Relaxed point defects in BaK4I6 (R-3c)

Each is one defect in a periodic cell, named by the atoms that it adds and removes. Nearby atoms may have rearranged, and its site needn't be the most stable one. Unless it was free, the lattice is the bulk crystal's, which may come from another functional.

I in place of one Ba atom (Ba5I37K24, charge -1), relaxed in r2SCAN+rVV10:
66
Lattice="7.09 12.2803 0 14.18 0 0 0 0 -16.9957" pbc="T T T"
I 12.544 6.231 -16.259
I 16.788 8.015 -16.3
I 12.737 10.93 -16.031
K 15.58 4.147 -15.825
K 9.588 8.967 -15.686
I 1.905 0.593 -15.603
K 7.253 3.809 -15.544
K 17.536 11.702 -15.461
I 12.312 2.478 -14.738
I 6.141 9.484 -14.649
Ba 14.132 8.364 -14.277
I 4.317 3.378 -13.344
I 8.317 6.363 -13.312
I 8.615 1.72 -13.165
K 13.956 0.092 -12.863
K 18.36 7.52 -12.685
K 11.504 4.945 -12.558
K 12.624 12.217 -12.583
I 15.181 5.724 -12.349
I 15.936 10.227 -12.159
I 11.547 8.634 -12.118
Ba 6.999 4.016 -11.348
I 9.64 11.966 -10.666
I 19.517 10.203 -10.364
I 13.164 2.605 -10.333
K 2.63 3.404 -9.999
K 8.639 8.18 -10.021
K 9.877 0.677 -9.893
K 14.271 8.131 -9.945
I 5.363 6.254 -9.421
I 5.974 1.583 -9.253
I 9.675 4.435 -9.316
Ba 0.018 0.008 -8.47
I 11.525 7.789 -7.76
I 15.286 10.696 -7.722
I 15.868 6.02 -7.621
K 6.995 4.179 -7.069
K 11.395 11.642 -7.072
K 12.593 4.09 -6.992
K 18.624 8.883 -6.999
I 1.768 2.095 -6.57
I 8.149 9.711 -6.596
I 11.635 0.317 -6.329
Ba 14.153 8.222 -5.73
I 9.718 3.657 -4.922
I 5.374 2.096 -4.797
I 6.155 6.613 -4.655
K 8.694 0.069 -4.37
K 9.769 7.379 -4.355
K 2.925 4.858 -4.319
K 7.335 12.221 -4.02
I 12.705 10.581 -3.851
I 16.833 8.574 -3.77
I 12.932 5.895 -3.682
Ba 7.192 3.983 -2.721
I 15.262 2.867 -2.286
I 9.076 9.869 -2.128
I 18.718 11.232 -2.039
K 3.886 0.642 -1.604
K 14.031 8.477 -1.462
K 11.792 3.36 -1.207
K 5.822 8.067 -1.041
I 8.539 1.439 -0.91
I 4.548 4.427 -0.687
I 8.84 6.065 -0.721
I 20.8 12.254 -0.302

I in place of one Ba atom (Ba5I37K24, charge +2, atomic moments summing to 0.7 μB), relaxed in r2SCAN+rVV10:
66
Lattice="7.09 12.2803 0 14.18 0 0 0 0 -16.9957" pbc="T T T"
I 12.619 6.014 -16.123
I 17.002 8.016 -15.982
I 13.021 10.791 -15.956
K 6.99 3.976 -15.676
K 10.022 8.63 -15.658
K 15.852 4.364 -15.599
K 16.711 11.707 -15.483
I 2.336 0.869 -15.378
I 6.727 9.882 -15.263
I 12.158 1.936 -15.069
Ba 14.176 8.203 -14.086
I 7.476 6.82 -13.519
I 4.381 3.122 -13.418
I 8.846 2.132 -13.292
K 14.139 0.161 -12.764
K 11.584 4.662 -12.681
K 18.335 7.744 -12.534
K 12.614 12.145 -12.515
I 15.412 5.687 -12.215
I 11.394 8.271 -12.199
I 15.698 10.419 -12.089
Ba 6.963 4.177 -11.426
I 19.477 10.322 -10.528
I 9.742 11.767 -10.531
I 13.303 2.641 -10.391
K 2.775 3.357 -9.855
K 8.671 8.16 -9.883
K 9.773 0.75 -9.831
K 14.149 8.073 -9.844
I 9.723 4.57 -9.507
I 6.107 1.63 -9.371
I 5.36 6.296 -9.399
Ba 0.002 0.002 -8.499
I 15.907 5.982 -7.601
I 15.172 10.648 -7.625
I 11.547 7.719 -7.496
K 7.128 4.209 -7.15
K 11.502 11.53 -7.169
K 12.597 4.125 -7.119
K 18.498 8.923 -7.144
I 7.968 9.643 -6.605
I 11.535 0.516 -6.464
I 1.804 1.956 -6.472
Ba 14.306 8.101 -5.574
I 5.577 1.857 -4.907
I 9.871 4.012 -4.804
I 5.857 6.594 -4.786
K 8.662 0.132 -4.483
K 2.934 4.538 -4.464
K 9.684 7.62 -4.318
K 7.137 12.124 -4.233
I 12.42 10.146 -3.71
I 16.888 9.153 -3.58
I 13.794 5.458 -3.479
Ba 7.094 4.078 -2.912
I 9.123 10.35 -1.926
I 14.545 2.399 -1.733
I 18.936 11.413 -1.621
K 4.569 0.574 -1.514
K 5.413 7.915 -1.399
K 11.249 3.651 -1.338
K 14.278 8.304 -1.323
I 8.254 1.492 -1.041
I 4.267 4.264 -1.016
I 8.65 6.267 -0.874
I 0.002 0 -0.001

Ba in place of one I atom (Ba7I35K24, charge +1), relaxed in r2SCAN+rVV10:
66
Lattice="7.09 12.2803 0 14.18 0 0 0 0 -16.9957" pbc="T T T"
Ba 0.25 0.075 -16.867
I 16.758 8.075 -16.273
I 12.621 10.617 -16.341
I 12.552 6.089 -16.194
K 15.687 4.296 -15.845
K 9.613 8.583 -15.706
K 17.049 11.688 -15.689
K 7.196 3.947 -15.618
I 12.275 2.139 -15.178
I 6.133 9.746 -15.057
Ba 14.101 8.323 -14.253
Ba 3.967 0.25 -13.991
I 4.273 3.668 -13.48
I 8.172 6.397 -13.29
I 8.536 1.574 -13.138
K 4.454 7.536 -12.879
K 13.857 0.153 -12.83
K 11.394 4.605 -12.821
I 14.999 5.579 -12.462
I 11.419 8.963 -12.272
I 16.121 9.94 -12.095
Ba 6.942 3.913 -11.336
K 13.368 11.582 -10.891
I 2.606 0.05 -10.802
I 19.784 10.155 -10.504
I 13.13 2.597 -10.385
K 14.24 7.8 -9.978
K 8.666 8.001 -9.954
K 10.122 0.584 -9.911
K 2.565 3.619 -9.93
I 5.404 6.297 -9.538
I 9.653 4.323 -9.409
I 5.614 1.966 -8.942
Ba 0.077 0.029 -8.506
I 14.95 10.779 -7.935
I 11.527 7.609 -7.789
I 16.021 6.123 -7.567
K 18.615 8.802 -7.138
K 12.496 4.073 -7.041
K 7.089 4.353 -7.017
K 11.308 11.778 -6.82
I 11.482 0.18 -6.597
I 8.273 9.777 -6.621
I 1.532 2.214 -6.468
Ba 14.154 8.274 -5.787
I 5.282 2.137 -4.807
I 9.762 3.592 -4.818
I 6.163 6.765 -4.712
K 8.787 0.034 -4.185
K 16.931 4.85 -4.232
K 9.862 7.52 -4.236
K 21.222 12.222 -4.245
I 13.181 5.73 -3.8
I 16.834 8.759 -3.817
I 12.447 10.366 -3.793
Ba 7.081 4.096 -2.821
I 15.21 2.55 -2.052
I 8.683 10.077 -1.995
I 18.673 12.014 -1.898
K 4.229 0.751 -1.705
K 14.114 8.232 -1.551
K 11.549 3.434 -1.536
K 5.412 8.349 -1.474
I 7.858 1.395 -0.907
I 8.943 6.046 -0.901
I 4.451 4.702 -0.822

Ba in place of one I atom (Ba7I35K24, charge -1), relaxed in r2SCAN+rVV10:
66
Lattice="7.09 12.2803 0 14.18 0 0 0 0 -16.9957" pbc="T T T"
Ba 0.531 0.093 -16.75
I 12.511 10.512 -16.439
I 16.7 8.092 -16.3
I 12.519 6.119 -16.23
K 15.64 4.308 -15.837
K 7.208 4.147 -15.603
K 17.201 11.738 -15.563
K 9.555 8.708 -15.393
I 12.584 2.205 -15.155
I 6.033 9.736 -15.168
Ba 4.284 0.826 -14.561
Ba 14.056 8.376 -14.251
I 4.275 4.105 -13.554
I 9.035 1.967 -13.31
I 8.028 6.445 -13.182
K 11.404 4.678 -12.788
K 4.473 7.599 -12.84
K 7.117 12.27 -12.813
I 14.995 5.624 -12.457
I 16.082 10.088 -12.193
I 11.487 8.417 -12.081
Ba 6.897 3.701 -11.393
K 13.088 11.542 -11.001
I 19.69 10.142 -10.462
I 9.705 11.842 -10.454
I 13.202 2.538 -10.4
K 2.554 3.456 -10.076
K 10.097 0.565 -10.032
K 14.214 7.809 -9.985
K 8.639 8.086 -9.971
I 5.507 6.228 -9.522
I 9.636 4.175 -9.39
I 5.53 1.972 -8.856
Ba 7.102 12.268 -8.435
I 14.857 10.74 -8.048
I 11.47 7.519 -7.7
I 16.051 6.086 -7.622
K 18.643 8.734 -7.179
K 12.45 4.034 -7.075
K 7.129 4.314 -7.03
K 11.217 11.784 -6.911
I 11.37 0.103 -6.549
I 8.214 9.767 -6.501
I 1.436 2.226 -6.411
Ba 14.187 8.268 -5.85
I 5.272 2.194 -4.81
I 9.788 3.581 -4.729
I 6.16 6.723 -4.729
K 16.924 4.85 -4.236
K 9.879 7.525 -4.216
K 21.141 12.253 -4.179
K 8.824 0.016 -4.042
I 12.547 10.425 -3.869
I 13.162 5.771 -3.819
I 16.857 8.718 -3.83
Ba 7.085 4.114 -2.77
I 15.152 2.6 -2.09
I 8.75 10.139 -2.066
K 4.176 0.76 -1.837
I 18.691 12.021 -1.786
K 14.096 8.248 -1.564
K 5.452 8.382 -1.456
K 11.612 3.421 -1.445
I 4.406 4.782 -0.896
I 8.853 6.214 -0.878
I 7.819 1.446 -0.793

Ba in place of one K atom (Ba7I36K23, charge +1), relaxed in r2SCAN+rVV10:
66
Lattice="7.09 12.2803 0 14.18 0 0 0 0 -16.9957" pbc="T T T"
I 12.478 6.077 -16.112
I 16.883 7.818 -16.127
I 13.257 10.806 -16.024
K 16.958 11.626 -15.666
K 7.087 4.13 -15.633
K 15.785 4.121 -15.618
K 9.804 8.815 -15.646
I 2.668 0.248 -14.971
I 12.443 2.126 -15.018
I 6.092 9.742 -15.017
Ba 14.212 8.153 -14.157
I 8.596 1.889 -13.405
I 4.406 3.498 -13.27
I 8.197 6.6 -13.312
Ba 5.442 0.001 -12.752
K 11.485 4.725 -12.755
K 14.095 0.004 -12.75
K 4.396 7.563 -12.743
I 15.287 5.678 -12.19
I 11.5 8.784 -12.223
I 15.683 10.394 -12.094
Ba 7.123 4.131 -11.339
I 13.181 2.543 -10.48
I 19.53 10.162 -10.482
I 9.756 12.036 -10.528
K 2.708 3.461 -9.853
K 14.186 8.146 -9.868
K 8.699 8.163 -9.886
K 9.868 0.656 -9.832
I 6.167 1.48 -9.469
I 9.793 4.461 -9.367
I 5.391 6.214 -9.388
Ba 14.167 0.004 -8.501
I 11.504 7.794 -7.656
I 15.872 6.063 -7.606
I 15.181 10.705 -7.619
K 7.094 4.085 -7.099
K 18.513 8.852 -7.053
K 12.591 4.09 -7.045
K 11.449 11.604 -7.048
I 8.126 9.76 -6.563
I 11.509 0.376 -6.52
I 1.696 2.122 -6.539
Ba 14.175 8.192 -5.637
I 5.42 1.961 -4.862
I 9.78 3.696 -4.829
I 6.09 6.626 -4.832
K 8.706 0 -4.251
K 16.916 4.766 -4.252
K 9.826 7.516 -4.253
K 7.115 12.278 -4.252
I 13.181 5.67 -3.661
I 16.869 8.589 -3.674
I 12.506 10.329 -3.653
Ba 7.084 4.092 -2.868
I 8.784 10.155 -1.962
I 18.602 11.912 -1.981
I 15.212 2.518 -1.945
K 4.355 0.68 -1.466
K 11.422 3.435 -1.45
K 5.5 8.194 -1.453
K 14.181 8.215 -1.4
I 8.084 1.572 -0.89
I 4.409 4.488 -0.854
I 8.781 6.215 -0.892
Ba 21.26 12.278 0

K in place of one Ba atom (Ba15I96K65, charge -1), relaxed in r2SCAN+rVV10:
176
Lattice="-14.18 8.1869 11.3305 -14.18 -8.1869 -11.3305 0 -16.3737 11.3305" pbc="T T T"
K -14.181 -8.185 -7.193
Ba -7.09 -4.094 -5.665
I -15.858 -10.32 -4.83
I -11.494 -8.574 -4.83
I -15.189 -5.666 -4.83
K -12.586 -12.276 -4.279
K -18.517 -7.524 -4.279
K -11.438 -4.762 -4.279
I -15.857 -14.241 -3.689
I -8.099 -6.612 -3.689
I -18.587 -3.705 -3.688
Ba -14.18 -8.186 -2.871
I -9.779 -12.666 -1.974
I -20.259 -9.759 -1.974
I -12.502 -2.136 -1.974
K -14.179 -16.38 -1.419
K -16.918 -11.614 -1.436
K -9.844 -8.844 -1.435
K -21.278 -4.091 -1.419
K -15.779 -4.101 -1.436
K -7.085 -4.089 -1.419
I -13.166 -10.701 -0.875
I -16.866 -7.808 -0.875
I -12.51 -6.051 -0.874
Ba -7.09 -12.28 0
Ba -14.18 -0.001 0
K 0 0 0.001
I -15.886 -18.474 0.84
I -4.417 -4.518 0.839
I -22.241 -1.563 0.841
I -11.49 -16.726 0.855
I -15.188 -13.847 0.86
I -22.922 -6.247 0.855
I -8.775 -6.23 0.86
I -18.579 -4.482 0.858
I -8.13 -1.586 0.855
K -12.64 -20.668 1.378
K -18.511 -15.729 1.414
K -11.443 -12.952 1.407
K -19.675 -8.176 1.407
K -14.181 -8.187 1.399
K -5.483 -8.169 1.414
K -11.422 -3.434 1.407
K -25.758 -3.276 1.381
K -18.545 -0.665 1.414
K -4.138 -0.61 1.381
I -15.865 -22.413 1.965
I -8.091 -14.799 1.981
I -18.586 -11.89 1.976
I -22.951 -10.154 1.98
I -8.771 -10.15 1.976
I -15.184 -2.521 1.976
I -1.017 -2.531 1.969
I -25.659 0.393 1.965
I -11.498 0.393 1.981
Ba -14.179 -16.391 2.825
Ba -21.287 -4.085 2.824
Ba -7.076 -4.084 2.824
I -9.779 -20.833 3.695
I -20.265 -17.944 3.691
I -12.503 -10.315 3.681
I -16.862 -8.576 3.683
I -2.687 -8.578 3.691
I -27.334 -5.673 3.69
I -13.176 -5.67 3.681
I -5.426 1.947 3.69
I -19.587 1.961 3.692
K -16.909 -19.848 4.2
K -9.838 -17.052 4.241
K -15.779 -12.292 4.246
K -24.029 -7.514 4.241
K -9.824 -7.518 4.246
K -16.938 -4.748 4.246
K -2.717 -4.719 4.2
K -22.916 0.01 4.199
K -8.674 0.008 4.241
K -21.271 -12.282 4.251
K -7.089 -12.279 4.251
K -14.182 0.001 4.251
I -13.162 -18.883 4.819
I -16.865 -15.985 4.812
I -12.514 -14.23 4.802
I -20.248 -6.607 4.802
I -6.085 -6.614 4.809
I -23.951 -3.719 4.823
I -9.777 -3.723 4.804
I -19.59 -1.962 4.809
I -5.426 -1.958 4.819
Ba -14.18 -8.187 5.665
Ba 0.001 -8.185 5.664
Ba -7.089 4.092 5.664
I -22.935 -14.416 6.511
I -8.77 -14.411 6.522
I -18.583 -12.65 6.527
I -4.41 -12.654 6.509
I -22.276 -9.76 6.522
I -8.113 -9.767 6.529
I -15.846 -2.143 6.529
I -11.496 -0.389 6.519
I -15.197 2.509 6.511
K -19.687 -16.382 7.09
K -14.178 -16.375 7.079
K -5.443 -16.384 7.133
K -25.645 -11.655 7.132
K -11.422 -11.625 7.085
K -18.536 -8.856 7.085
K -4.331 -8.859 7.089
K -21.271 -4.094 7.08
K -12.581 -4.082 7.084
K -7.089 -4.092 7.08
K -18.522 0.678 7.09
K -11.45 3.476 7.132
I -22.931 -18.322 7.634
I -8.773 -18.335 7.639
I -15.184 -10.704 7.648
I -1.029 -10.696 7.635
I -25.672 -7.795 7.639
I -11.498 -7.798 7.649
I -15.857 -6.058 7.648
I -8.096 1.569 7.638
I -18.581 4.459 7.636
Ba -21.285 -12.291 8.507
Ba -7.074 -12.289 8.507
Ba -14.181 0.018 8.507
I -16.862 -16.767 9.349
I -20.269 -1.574 9.35
I -2.701 -16.766 9.365
I -13.176 -13.854 9.355
I -27.35 -13.838 9.365
I -19.589 -6.223 9.354
I -5.409 -6.22 9.35
I -9.775 -4.484 9.354
I -12.489 6.043 9.367
K -24.224 -15.761 9.949
K -9.815 -15.709 9.916
K -16.939 -12.94 9.924
K -22.877 -8.205 9.916
K -14.181 -8.187 9.931
K -8.685 -8.197 9.924
K -16.917 -3.422 9.924
K -9.849 -0.645 9.916
K -2.6 -13.096 9.953
K -15.719 4.298 9.955
I -20.23 -14.787 10.475
I -6.117 -14.81 10.49
I -23.946 -11.86 10.491
I -9.781 -11.891 10.473
I -19.587 -10.144 10.47
I -5.439 -10.126 10.475
I -13.171 -2.527 10.472
I -16.871 0.351 10.477
I -12.474 2.105 10.49
Ba -7.09 -4.094 11.33
I -15.851 -10.322 12.205
I -11.495 -8.566 12.205
I -15.195 -5.672 12.206
K -21.276 -12.286 12.749
K -7.082 -12.283 12.748
K -14.181 0.007 12.748
K -12.581 -12.273 12.767
K -18.516 -7.53 12.766
K -11.443 -4.761 12.767
I -15.858 -14.238 13.305
I -8.101 -6.615 13.305
I -18.581 -3.708 13.305
Ba -14.18 -8.187 14.203
I -9.774 -12.667 15.018
I -20.262 -9.762 15.019
I -12.503 -2.131 15.019
K -16.923 -11.613 15.61
K -9.843 -8.849 15.61
K -15.775 -4.098 15.61
I -13.172 -10.707 16.161
I -16.867 -7.802 16.162
I -12.503 -6.054 16.163
K -14.181 -8.189 18.525
